Relaxed structures: R-3m Sr3V2O8(01-12) on Cmc21 BaZnF4(110)

1 cell of Sr3V2O8(01-12) on 1 of BaZnF4(110), with [2-1-10] along [001]; the film is strained by +3.3% and +0.3% in the plane and −1.2% along its normal. The learned potential PET-MAD placed the film on the substrate, for up to three pairs of terminations. DFT then relaxed up to 6 Å on each side of the interface, with the rest of the substrate held and the rest of the film rigid, and the same atoms of each slab alone.

The interface (10 Ba, 40 F, 40 O, 15 Sr, 10 V and 10 Zn atoms), relaxed in r2SCAN+rVV10:
125
Lattice="5.7647 0 0 0 7.4665 0 0 0 56" pbc="T T F"
F 2.634 0.116 7.28
Ba 0.085 6.824 7.532
F 4.396 4.8 7.944
F 1.274 4.52 8.054
Zn 5.57 3.393 8.598
F 0.803 1.719 8.725
F 3.878 2.395 8.829
Zn 2.718 0.856 9.107
F 4.282 7.144 9.545
F 1.469 6.858 9.718
Ba 2.869 4.675 10.177
F 5.593 3.765 10.57
F 2.584 1.666 11.129
Ba 5.748 0.733 11.447
F 4.364 6.037 12.056
F 1.377 5.623 12.173
Zn 5.557 4.536 12.518
F 3.696 3.69 12.767
F 0.813 2.923 12.993
Zn 2.674 2.077 13.242
F 4.236 0.943 13.575
F 1.475 0.555 13.689
Ba 2.872 5.891 14.316
F 5.519 4.965 14.588
F 2.636 2.837 15.214
Ba 5.754 1.911 15.486
F 4.358 7.247 16.113
F 1.354 6.859 16.227
Zn 5.557 5.725 16.56
F 3.696 4.879 16.809
F 0.813 4.112 17.035
Zn 2.674 3.266 17.283
F 4.236 2.132 17.617
F 1.475 1.744 17.731
Ba 2.872 7.08 18.357
F 5.519 6.153 18.63
F 2.636 4.026 19.255
Ba 5.754 3.099 19.528
F 4.358 0.969 20.154
F 1.354 0.581 20.268
Zn 5.557 6.913 20.602
F 3.696 6.067 20.851
F 0.813 5.3 21.076
Zn 2.674 4.454 21.325
F 4.218 3.33 21.641
F 1.48 2.97 21.837
Ba 2.914 0.803 22.424
F 5.497 7.25 22.698
F 2.633 5.298 23.348
Ba 5.659 4.471 23.49
F 4.489 2.166 24.139
F 1.459 1.568 24.377
Zn 5.577 0.671 24.85
F 3.685 7.313 25.043
F 0.67 6.452 25.325
Zn 2.592 5.687 25.37
F 1.293 4.022 25.629
F 4.254 4.538 25.698
Ba 3.006 2.295 26.337
F 5.521 1.358 26.807
O 2.458 5.664 27.323
Sr 0.023 4.915 27.559
O 2.455 0.813 28.243
V 2.772 6.685 28.647
O 4.246 3.254 29.029
O 1.364 3.453 29.202
O 4.403 6.478 29.203
Sr 0.116 1.229 29.369
O 1.557 6.38 29.806
V 2.85 3.194 30.057
O 2.736 1.754 30.958
Sr 5.63 4.951 31.044
O 3.036 4.43 31.22
O 5.596 0.017 31.635
O 5.696 2.739 32.038
Sr 2.811 6.972 31.954
V 5.673 1.241 32.814
O 1.321 5.43 33.422
O 4.261 5.43 33.421
Sr 2.794 3.26 33.605
O 1.322 1.095 33.796
O 4.26 1.09 33.794
V 5.673 5.282 34.405
O 5.673 3.799 35.215
Sr 2.792 7.062 35.359
O 5.672 6.5 35.594
O 2.794 2.123 35.923
Sr 5.674 1.562 36.163
O 2.787 4.825 36.314
V 2.791 3.338 37.116
O 1.379 0.059 37.724
O 4.203 0.059 37.724
Sr 5.676 5.356 37.907
O 1.378 3.186 38.096
O 4.204 3.191 38.098
V 2.791 7.378 38.707
O 2.79 5.896 39.516
Sr 5.674 1.692 39.661
O 2.79 1.13 39.896
O 5.676 4.219 40.225
Sr 2.791 3.658 40.465
O 5.67 6.921 40.616
V 5.673 5.434 41.418
O 1.321 2.156 42.026
O 4.261 2.156 42.026
Sr 2.794 7.453 42.209
O 1.322 5.287 42.4
O 4.26 5.283 42.398
V 5.673 2.008 43.009
O 5.715 0.517 43.791
Sr 2.823 3.756 43.998
O 5.587 3.242 44.19
O 3.04 6.257 44.563
Sr 5.683 5.755 44.706
O 2.743 1.484 44.936
V 2.88 7.465 45.766
O 1.483 4.268 46.186
Sr 0.166 1.978 46.357
O 1.37 7.175 46.54
O 4.335 7.359 46.694
O 4.314 4.005 46.927
V 2.626 3.882 47.47
O 2.138 2.345 47.899
Sr 0.021 5.722 47.997
O 2.256 4.971 48.703

The slab of Cmc21 BaZnF4(110) alone (10 Ba, 40 F and 10 Zn atoms), relaxed in r2SCAN+rVV10:
60
Lattice="5.7647 0 0 0 7.4665 0 0 0 33.6" pbc="T T F"
F 2.634 0.116 7.161
Ba 0.085 6.824 7.412
F 4.396 4.8 7.824
F 1.274 4.52 7.935
Zn 5.57 3.393 8.479
F 0.803 1.719 8.605
F 3.878 2.395 8.71
Zn 2.718 0.856 8.988
F 4.282 7.144 9.425
F 1.469 6.858 9.598
Ba 2.869 4.675 10.058
F 5.593 3.765 10.45
F 2.584 1.666 11.009
Ba 5.748 0.733 11.327
F 4.364 6.037 11.936
F 1.377 5.623 12.053
Zn 5.557 4.536 12.399
F 3.696 3.69 12.648
F 0.813 2.923 12.873
Zn 2.674 2.077 13.122
F 4.236 0.943 13.455
F 1.475 0.555 13.569
Ba 2.872 5.891 14.196
F 5.519 4.965 14.468
F 2.636 2.837 15.094
Ba 5.754 1.911 15.366
F 4.358 7.247 15.993
F 1.354 6.859 16.107
Zn 5.557 5.725 16.441
F 3.696 4.879 16.689
F 0.813 4.112 16.915
Zn 2.674 3.266 17.164
F 4.236 2.132 17.497
F 1.475 1.744 17.611
Ba 2.872 7.08 18.238
F 5.519 6.153 18.51
F 2.636 4.026 19.136
Ba 5.754 3.099 19.408
F 4.358 0.969 20.035
F 1.354 0.581 20.149
Zn 5.557 6.913 20.482
F 3.696 6.067 20.731
F 0.813 5.3 20.956
Zn 2.674 4.454 21.205
F 4.26 3.366 21.547
F 1.485 2.95 21.667
Ba 2.859 0.782 22.274
F 5.473 7.347 22.583
F 2.72 5.206 23.15
Ba 5.755 4.312 23.533
F 4.346 2.135 23.997
F 1.397 1.858 24.173
Zn 5.602 0.668 24.596
F 0.999 6.596 24.871
F 3.693 7.269 24.986
Zn 2.695 5.601 25.119
F 4.162 4.464 25.662
F 1.521 4.2 25.782
Ba 2.972 2.164 26.172
F 5.517 1.413 26.423

The strained slab of R-3m Sr3V2O8(01-12) alone (40 O, 15 Sr and 10 V atoms), relaxed in r2SCAN+rVV10:
65
Lattice="5.7647 0 0 0 7.4665 0 0 0 35.84" pbc="T T F"
O 3.328 5.778 7.133
Sr 5.546 5.013 7.824
O 3.42 0.933 7.949
V 2.947 6.856 8.371
O 1.257 6.723 8.908
O 1.239 3.38 9.139
O 4.213 3.556 9.299
Sr 5.413 1.29 9.49
O 4.088 6.467 9.653
V 2.696 3.27 10.066
O 2.826 1.786 10.904
Sr 5.661 4.966 11.116
O 2.536 4.48 11.267
O 5.756 0.019 11.644
Sr 2.76 6.977 11.839
O 5.627 2.74 12.04
V 5.669 1.251 12.826
O 1.316 5.439 13.435
O 4.256 5.439 13.434
Sr 2.789 3.27 13.617
O 1.317 1.104 13.808
O 4.255 1.1 13.806
V 5.668 5.292 14.417
O 5.668 3.809 15.227
Sr 2.787 7.072 15.372
O 5.667 6.51 15.607
O 2.789 2.132 15.935
Sr 5.669 1.572 16.175
O 2.783 4.835 16.326
V 2.786 3.348 17.128
O 1.374 0.069 17.736
O 4.198 0.069 17.737
Sr 5.671 5.366 17.919
O 1.373 3.196 18.108
O 4.199 3.201 18.11
V 2.786 7.388 18.719
O 2.785 5.905 19.529
Sr 5.669 1.701 19.674
O 2.785 1.14 19.909
O 5.671 4.229 20.237
Sr 2.786 3.668 20.477
O 5.665 6.931 20.628
V 5.669 5.444 21.43
O 1.316 2.166 22.039
O 4.256 2.166 22.038
Sr 2.789 7.463 22.221
O 1.317 5.297 22.412
O 4.255 5.292 22.41
V 5.668 2.018 23.021
O 5.71 0.527 23.803
Sr 2.818 3.766 24.01
O 5.582 3.252 24.202
O 3.035 6.267 24.575
Sr 5.678 5.765 24.719
O 2.738 1.494 24.949
V 2.875 0.009 25.778
O 1.478 4.278 26.199
Sr 0.161 1.988 26.37
O 1.365 7.185 26.552
O 4.33 7.369 26.706
O 4.309 4.015 26.94
V 2.621 3.892 27.482
O 2.133 2.354 27.912
Sr 0.016 5.731 28.009
O 2.251 4.981 28.715

The interface (10 Ba, 40 F, 40 O, 15 Sr, 10 V and 10 Zn atoms), relaxed in r2SCAN+rVV10:
125
Lattice="5.7647 0 0 0 7.4665 0 0 0 56" pbc="T T F"
F 2.773 2.723 6.827
Zn 2.816 1.023 7.547
F 1.517 7.115 7.706
F 4.244 7.26 7.657
Ba 2.987 4.802 8.412
F 5.356 3.62 8.919
F 2.653 1.682 9.443
Ba 5.761 0.742 9.631
F 1.37 5.626 10.291
F 4.383 6.074 10.268
Zn 5.554 4.506 10.715
F 3.632 3.753 11.036
F 0.818 2.929 11.286
Zn 2.676 2.103 11.509
F 4.244 0.969 11.781
F 1.477 0.549 11.881
Ba 2.863 5.901 12.524
F 5.519 4.965 12.823
F 2.636 2.837 13.449
Ba 5.754 1.911 13.721
F 4.358 7.247 14.348
F 1.354 6.859 14.462
Zn 5.557 5.725 14.795
F 3.696 4.879 15.044
F 0.813 4.112 15.27
Zn 2.674 3.266 15.518
F 4.236 2.132 15.852
F 1.475 1.744 15.966
Ba 2.872 7.08 16.592
F 5.519 6.153 16.865
F 2.636 4.026 17.49
Ba 5.754 3.099 17.763
F 4.358 0.969 18.389
F 1.354 0.581 18.503
Zn 5.557 6.913 18.837
F 3.696 6.067 19.086
F 0.813 5.3 19.311
Zn 2.674 4.454 19.56
F 4.236 3.32 19.893
F 1.475 2.932 20.007
Ba 2.872 0.802 20.634
F 5.519 7.342 20.907
F 2.636 5.214 21.532
Ba 5.737 4.273 21.781
F 4.307 2.109 22.446
F 1.42 1.84 22.573
Zn 5.61 0.737 22.889
F 1.015 6.617 23.189
F 3.917 7.095 23.316
Zn 2.694 5.575 23.581
F 4.17 4.332 23.948
F 1.395 4.158 23.971
F 5.639 1.066 24.918
Ba 2.801 2.048 24.924
Ba 5.601 5.844 25.436
F 2.686 6.144 25.662
F 1.226 3.802 26.538
F 4.252 3.398 26.772
F 1.856 1.393 27.452
Zn 0.154 2.553 27.608
Sr 2.738 4.982 27.948
O 5.094 5.866 27.893
O 4.935 1.128 28.453
V 5.343 7.038 29.075
O 0.9 3.447 29.378
O 1.151 6.859 29.749
Sr 2.692 1.485 29.807
O 3.816 3.784 29.861
O 4.14 6.79 30.259
V 5.371 3.509 30.553
O 5.291 2.064 31.428
Sr 2.48 5.321 31.544
O 5.679 4.744 31.682
O 2.425 0.366 32.113
Sr 5.443 7.298 32.407
O 2.516 3.099 32.555
V 2.519 1.586 33.299
O 1.107 5.775 33.906
O 3.931 5.775 33.907
Sr 5.404 3.605 34.09
O 1.105 1.435 34.279
O 3.932 1.44 34.28
V 2.519 5.627 34.889
O 2.518 4.144 35.699
Sr 5.402 7.407 35.844
O 2.517 6.846 36.079
O 5.404 2.468 36.407
Sr 2.519 1.907 36.648
O 5.397 5.17 36.798
V 5.401 3.683 37.601
O 1.048 0.405 38.209
O 3.989 0.405 38.208
Sr 2.522 5.702 38.392
O 1.049 3.536 38.582
O 3.988 3.531 38.581
V 5.401 0.257 39.191
O 5.4 6.241 40.001
Sr 2.519 2.037 40.146
O 5.4 1.475 40.381
O 2.521 4.564 40.709
Sr 5.401 4.003 40.95
O 2.515 7.266 41.1
V 2.519 5.779 41.903
O 1.107 2.501 42.51
O 3.931 2.501 42.511
Sr 5.404 0.331 42.694
O 1.105 5.628 42.883
O 3.932 5.632 42.884
V 2.519 2.353 43.493
O 2.56 0.862 44.276
Sr 5.433 4.101 44.483
O 2.432 3.587 44.675
O 5.65 6.602 45.048
Sr 2.529 6.1 45.191
O 5.353 1.829 45.421
V 5.49 0.344 46.251
O 4.093 4.613 46.671
Sr 2.775 2.323 46.842
O 3.98 0.054 47.025
O 1.18 0.237 47.178
O 1.16 4.35 47.412
V 5.236 4.227 47.954
O 4.748 2.689 48.384
Sr 2.631 6.067 48.482
O 4.866 5.316 49.188

The slab of Cmc21 BaZnF4(110) alone (10 Ba, 40 F and 10 Zn atoms), relaxed in r2SCAN+rVV10:
60
Lattice="5.7647 0 0 0 7.4665 0 0 0 34.56" pbc="T T F"
F 2.773 2.723 6.933
Zn 2.816 1.023 7.654
F 1.517 7.115 7.813
F 4.244 7.26 7.763
Ba 2.987 4.802 8.518
F 5.356 3.62 9.026
F 2.653 1.682 9.55
Ba 5.761 0.742 9.738
F 1.37 5.626 10.398
F 4.383 6.074 10.374
Zn 5.554 4.506 10.822
F 3.632 3.753 11.142
F 0.818 2.929 11.393
Zn 2.676 2.103 11.616
F 4.244 0.969 11.887
F 1.477 0.549 11.988
Ba 2.863 5.901 12.63
F 5.519 4.965 12.93
F 2.636 2.837 13.555
Ba 5.754 1.911 13.828
F 4.358 7.247 14.454
F 1.354 6.859 14.569
Zn 5.557 5.725 14.902
F 3.696 4.879 15.151
F 0.813 4.112 15.376
Zn 2.674 3.266 15.625
F 4.236 2.132 15.959
F 1.475 1.744 16.073
Ba 2.872 7.08 16.699
F 5.519 6.153 16.972
F 2.636 4.026 17.597
Ba 5.754 3.099 17.869
F 4.358 0.969 18.496
F 1.354 0.581 18.61
Zn 5.557 6.913 18.944
F 3.696 6.067 19.192
F 0.813 5.3 19.418
Zn 2.674 4.454 19.667
F 4.236 3.32 20
F 1.475 2.932 20.114
Ba 2.872 0.802 20.741
F 5.519 7.342 21.013
F 2.636 5.214 21.639
Ba 5.746 4.28 21.934
F 4.362 2.163 22.577
F 1.361 1.742 22.674
Zn 5.56 0.603 22.948
F 3.697 7.254 23.176
F 0.742 6.418 23.435
Zn 2.671 5.671 23.735
F 1.514 4.093 24.185
F 4.249 4.549 24.164
Ba 2.88 1.95 24.812
F 5.547 1.047 24.993
F 2.474 6.548 25.537
Ba 0.107 5.353 26.04
F 4.405 3.054 26.728
F 1.365 2.919 26.784
Zn 5.706 1.684 26.895
F 5.646 7.448 27.591
